Relaxed point defects in MgAlScO4 (C2/m)

Each is one defect in a periodic cell, named by the atoms that it adds and removes. Nearby atoms may have rearranged, and its site needn't be the most stable one. Unless it was free, the lattice is the bulk crystal's, which may come from another functional.

Al in place of one Mg atom (Al27Mg25O104Sc26, charge +1), loosely relaxed in r2SCAN:
182
Lattice="-7.6629 -8.0837 -5.6528 8.8551 -8.0837 -5.5778 -0.5961 -12.9339 5.6153" pbc="T T T"
O 2.008 -14.667 -10.177
O 0.051 -16.168 -9.567
Al 2.243 -16.167 -9.226
O -2.353 -12.943 -7.829
Mg -0.413 -19.397 -7.632
Mg -0.454 -16.169 -7.646
Mg -0.413 -12.942 -7.634
O 1.817 -16.166 -7.435
O 1.796 -22.635 -7.268
O 1.793 -19.405 -7.276
O 1.787 -12.93 -7.277
Sc -3.484 -14.554 -7.06
Sc -3.462 -11.323 -7.064
Sc 4.798 -12.925 -7.024
O -0.145 -24.255 -6.591
O -0.149 -21.012 -6.595
O -0.125 -17.762 -6.607
O -0.127 -14.575 -6.607
O -0.157 -11.325 -6.594
Al 1.835 -24.249 -6.371
Al 1.832 -21.02 -6.372
Al 1.832 -17.795 -6.397
Al 1.832 -14.538 -6.397
Al 1.821 -11.314 -6.375
O -4.594 -12.933 -6.166
O -4.591 -9.698 -6.154
O 3.656 -17.764 -6.147
O 3.658 -14.565 -6.146
O 3.658 -11.322 -6.133
O -2.474 -21.018 -5.106
O -2.469 -17.783 -5.121
O 5.781 -16.166 -5.067
O -2.469 -14.555 -5.121
O 5.782 -12.923 -5.06
O -2.479 -11.318 -5.103
O 5.762 -9.681 -5.05
O -2.492 -8.083 -5.083
Al -0.634 -24.26 -4.863
Al -0.637 -21.021 -4.864
Al -0.635 -17.782 -4.869
Al -0.635 -14.559 -4.87
Al -0.639 -11.321 -4.862
Al -0.648 -8.082 -4.857
Al -0.695 -27.497 -4.845
Al 7.562 -9.689 -4.806
O 1.35 -17.776 -4.666
O 1.349 -14.563 -4.666
O 1.345 -24.265 -4.641
O 1.339 -21.019 -4.644
O 1.334 -11.324 -4.645
O -6.847 -9.583 -4.599
O 1.332 -8.083 -4.642
Sc 4.664 -21.017 -4.173
Sc -3.601 -19.4 -4.211
Sc 4.654 -17.785 -4.16
Sc -3.602 -16.169 -4.211
Sc 4.653 -14.552 -4.158
Sc -3.602 -12.944 -4.209
Sc 4.623 -11.32 -4.173
Sc -3.593 -9.72 -4.218
Sc 4.574 -8.086 -4.177
Sc -3.591 -6.444 -4.217
O -0.561 -25.9 -3.973
O -0.599 -22.643 -3.968
O -0.596 -19.397 -3.974
O -0.598 -16.17 -3.97
O -0.599 -12.944 -3.973
O -0.607 -9.703 -3.964
O -0.607 -6.464 -3.961
O 7.695 -11.287 -3.936
Mg 1.607 -25.877 -3.6
Mg 1.6 -22.637 -3.606
Mg 1.6 -19.396 -3.612
Mg 1.606 -16.169 -3.604
Mg -6.655 -14.546 -3.643
Mg 1.597 -12.945 -3.608
Mg -6.655 -11.308 -3.639
Mg 1.578 -9.705 -3.602
Mg 1.579 -6.463 -3.601
O -4.715 -17.785 -3.45
O -4.713 -14.55 -3.452
O -4.717 -11.316 -3.455
O -4.825 -8.081 -3.459
O 3.546 -25.863 -3.412
O 3.543 -22.629 -3.409
O -4.712 -21.017 -3.445
O 3.543 -19.403 -3.413
O 3.547 -16.171 -3.408
O 3.539 -12.941 -3.412
O 3.516 -9.714 -3.408
O 3.517 -6.459 -3.407
O -2.952 -22.638 -2.203
O 5.315 -21.017 -2.151
O -2.951 -19.398 -2.204
O 5.315 -17.799 -2.158
O -2.948 -16.164 -2.208
O 5.314 -14.553 -2.166
O -2.95 -12.929 -2.208
O 5.309 -11.313 -2.178
O -2.963 -9.684 -2.22
O 5.288 -8.085 -2.19
O -2.96 -6.479 -2.216
O -2.947 -3.222 -2.195
Mg -1.01 -22.637 -2.015
Mg -1.008 -19.394 -2.017
Mg 7.257 -17.795 -1.961
Mg -1.007 -16.164 -2.015
Mg 7.255 -14.552 -1.974
Mg -1.007 -12.937 -2.015
Mg -1.016 -9.701 -2.01
Mg -1.013 -6.468 -2.009
Mg -1.005 -3.22 -1.996
O 1.185 -22.633 -1.655
O 1.186 -19.397 -1.658
O -7.056 -17.799 -1.668
O 1.194 -16.166 -1.655
O 1.194 -12.936 -1.654
O 1.188 -9.702 -1.649
O 1.187 -6.468 -1.647
O 1.194 -3.219 -1.628
Sc -4.057 -17.773 -1.452
Sc 4.179 -22.634 -1.411
Sc -4.047 -21.016 -1.449
Sc 4.178 -19.401 -1.411
Sc 4.202 -16.169 -1.406
Sc -4.059 -14.549 -1.445
Sc 4.199 -12.94 -1.405
Sc -4.061 -11.322 -1.448
Sc 4.179 -9.703 -1.407
Sc -4.039 -8.082 -1.423
O -0.76 -21.016 -0.975
O -0.751 -17.779 -0.972
O -0.747 -14.55 -0.971
O -0.752 -11.319 -0.973
O -0.753 -8.085 -0.97
O -0.751 -4.847 -0.975
O 7.549 -19.403 -0.877
O -0.713 -1.611 -0.914
Al 1.215 -21.015 -0.761
Al -7.008 -19.415 -0.778
Al 1.225 -17.781 -0.755
Al 1.234 -14.551 -0.753
Al 1.23 -11.32 -0.755
Al 1.228 -8.087 -0.752
Al 1.233 -4.852 -0.755
Al 1.248 -1.602 -0.741
O 3.052 -21.017 -0.524
O -5.185 -19.403 -0.537
O 3.065 -17.782 -0.514
O -5.186 -16.165 -0.547
O 3.074 -14.555 -0.508
O -5.187 -12.929 -0.55
O 3.07 -11.323 -0.512
O 3.065 -8.086 -0.507
O -3.075 -17.783 0.517
O -3.07 -14.546 0.514
O -3.075 -11.309 0.509
O 5.167 -19.422 0.565
O 5.192 -16.188 0.559
Al -1.235 -17.777 0.759
Al -1.233 -14.547 0.759
Al -1.236 -11.317 0.759
Al -1.233 -8.083 0.762
Al -1.234 -4.844 0.755
O 0.738 -17.776 0.978
O 0.743 -14.547 0.978
O 0.741 -11.317 0.976
O 0.739 -8.084 0.979
O 0.744 -4.837 0.974
Sc 4.026 -17.783 1.442
Sc -4.194 -16.156 1.406
Sc 4.063 -14.549 1.443
O -1.201 -16.161 1.665
O -1.203 -12.931 1.668
O -1.201 -9.701 1.663
O -1.199 -6.459 1.65
Mg 1.001 -16.161 2.023
Mg 1.01 -12.931 2.013
Mg 1.006 -9.702 2.019
O 2.944 -16.163 2.209
Mg -1.597 -12.932 3.624
O 0.601 -12.934 3.972

Mg in place of one Al atom (Al25Mg27O104Sc26, charge -1), relaxed in r2SCAN:
182
Lattice="-7.6629 -8.0837 -5.6528 8.8551 -8.0837 -5.5778 -0.5961 -12.9339 5.6153" pbc="T T T"
O -0.001 -16.165 -9.573
Mg 2.223 -16.166 -9.204
O -2.348 -12.931 -7.819
Mg -0.414 -19.396 -7.622
Mg -0.401 -16.167 -7.622
Mg -0.412 -12.939 -7.627
O 1.784 -22.625 -7.256
O 1.796 -19.396 -7.261
O 1.788 -16.166 -7.264
O 1.798 -12.938 -7.27
Sc -3.472 -14.563 -7.051
Sc -3.464 -11.324 -7.051
Sc 4.803 -12.932 -7.017
O -0.153 -24.25 -6.588
O -0.152 -21.009 -6.579
O -0.143 -17.784 -6.583
O -0.141 -14.549 -6.585
O -0.151 -11.323 -6.594
Al 1.826 -24.251 -6.379
Al 1.829 -21.013 -6.366
Al 1.846 -17.778 -6.368
Al 1.847 -14.552 -6.368
Al 1.831 -11.321 -6.376
O -4.588 -12.918 -6.153
O -4.59 -9.696 -6.155
O 3.682 -17.773 -6.128
O 3.682 -14.559 -6.128
O 3.663 -11.313 -6.13
O -2.473 -21.022 -5.09
O -2.458 -17.805 -5.088
O -2.458 -14.532 -5.091
O 5.761 -12.91 -5.062
O -2.473 -11.326 -5.105
O 5.785 -9.7 -5.067
O -2.481 -8.085 -5.114
O 5.768 -16.165 -5.022
Al -0.638 -27.488 -4.854
Al -0.639 -24.253 -4.858
Al -0.64 -21.017 -4.852
Al -0.631 -17.787 -4.856
Al -0.63 -14.544 -4.857
Al -0.637 -11.317 -4.861
Al -0.644 -8.085 -4.862
Al 7.619 -9.695 -4.815
O 1.342 -11.323 -4.655
O -6.914 -9.692 -4.67
O 1.345 -27.49 -4.633
O 1.34 -24.254 -4.644
O 1.343 -21.017 -4.636
O 1.349 -17.783 -4.639
O 1.35 -14.547 -4.64
O 1.337 -8.083 -4.642
Sc 4.641 -21.019 -4.172
Sc -3.612 -19.4 -4.208
Sc 4.675 -17.782 -4.159
Sc -3.594 -16.168 -4.225
Sc 4.673 -14.547 -4.157
Sc -3.613 -12.937 -4.21
Sc 4.647 -11.313 -4.161
Sc -3.585 -9.704 -4.197
Sc 4.663 -8.085 -4.162
Sc -3.584 -6.465 -4.2
O -0.596 -25.87 -3.961
O -0.596 -22.637 -3.96
O -0.587 -19.403 -3.955
O -0.592 -16.166 -3.962
O -0.587 -12.931 -3.956
O -0.618 -9.701 -3.985
O -0.623 -6.467 -3.986
O 7.598 -14.511 -3.913
O 7.657 -11.304 -3.915
Mg 1.607 -25.869 -3.604
Mg 1.596 -22.638 -3.603
Mg 1.603 -19.4 -3.598
Mg 1.609 -16.164 -3.601
Mg -6.665 -14.545 -3.634
Mg 1.6 -12.927 -3.592
Mg -6.656 -11.315 -3.638
Mg 1.605 -9.711 -3.61
Mg 1.606 -6.455 -3.611
O -4.718 -14.553 -3.451
O 3.544 -25.869 -3.411
O 3.532 -22.637 -3.408
O -4.721 -21.023 -3.443
O 3.539 -19.4 -3.403
O -4.714 -17.788 -3.448
O 3.544 -16.167 -3.4
O 3.538 -12.931 -3.399
O -4.717 -11.313 -3.447
O 3.55 -9.693 -3.413
O -4.691 -8.082 -3.428
O 3.553 -6.471 -3.416
O -2.949 -22.635 -2.201
O 5.304 -21.017 -2.165
O -2.951 -19.405 -2.201
O -2.949 -16.169 -2.196
O -2.955 -12.944 -2.207
O 5.311 -11.322 -2.162
O -2.931 -9.725 -2.207
O 5.331 -8.084 -2.18
O -2.931 -6.439 -2.208
O -2.956 -3.221 -2.21
O 5.301 -17.785 -2.145
O 5.302 -14.551 -2.144
Mg -1.011 -22.639 -2.01
Mg -1.012 -19.405 -2.011
Mg 7.246 -17.788 -1.97
Mg -1.013 -16.172 -2.015
Mg 7.245 -14.543 -1.969
Mg -1.015 -12.95 -2.01
Mg -0.963 -9.716 -1.997
Mg -0.964 -6.452 -1.998
Mg -1.016 -3.217 -2.008
O 1.192 -22.636 -1.653
O -7.068 -17.793 -1.678
O 1.196 -16.174 -1.653
O 1.168 -9.839 -1.729
O 1.168 -6.329 -1.731
O 1.194 -19.404 -1.649
O 1.192 -12.966 -1.644
O 1.191 -3.203 -1.646
Sc -4.062 -17.783 -1.45
Sc -4.065 -14.554 -1.453
Sc 4.194 -22.635 -1.404
Sc -4.065 -21.019 -1.439
Sc 4.193 -19.402 -1.402
Sc 4.192 -16.167 -1.4
Sc 4.195 -12.929 -1.399
Sc -4.053 -11.319 -1.444
Sc 4.19 -9.689 -1.398
Sc -3.974 -8.083 -1.427
O -0.747 -21.021 -0.978
O -0.751 -17.788 -0.981
O -0.752 -14.566 -0.967
O -0.783 -11.358 -0.957
O -0.859 -8.084 -0.972
O -0.783 -4.81 -0.957
O -0.748 -1.602 -0.964
O 7.513 -19.402 -0.927
Al 1.231 -21.021 -0.752
Al -7.023 -19.401 -0.785
Al 1.231 -17.787 -0.758
Al 1.225 -11.342 -0.763
Mg 1.229 -8.084 -0.761
Al 1.225 -4.826 -0.765
Al 1.231 -14.565 -0.746
Al 1.237 -1.605 -0.746
O -5.196 -16.168 -0.553
O 3.065 -21.02 -0.511
O -5.188 -19.401 -0.543
O 3.066 -17.787 -0.505
O 3.067 -14.559 -0.496
O -5.195 -12.936 -0.548
O 3.075 -11.334 -0.494
O 3.196 -8.084 -0.488
O -3.077 -17.774 0.505
O -3.079 -14.553 0.515
O -3.096 -11.341 0.514
O 5.192 -19.4 0.55
O 5.189 -16.168 0.56
Al -1.24 -17.786 0.752
Al -1.243 -14.557 0.761
Al -1.255 -11.33 0.761
Al -1.217 -8.084 0.776
Al -1.252 -4.837 0.763
O 0.738 -17.778 0.962
O 0.739 -14.561 0.982
O 0.735 -11.326 0.975
O 0.738 -4.843 0.974
O 0.641 -8.086 1.104
Sc -4.208 -16.167 1.406
Sc 4.061 -17.789 1.455
Sc 4.053 -14.553 1.453
O -1.204 -16.172 1.656
O -1.204 -12.947 1.662
O -1.261 -9.741 1.664
Mg 1.002 -16.178 2.024
Mg 1.001 -12.939 2.014
Mg 1 -9.709 2.02
O 2.945 -16.173 2.211
Mg -1.61 -12.929 3.607
O 0.601 -12.929 3.968
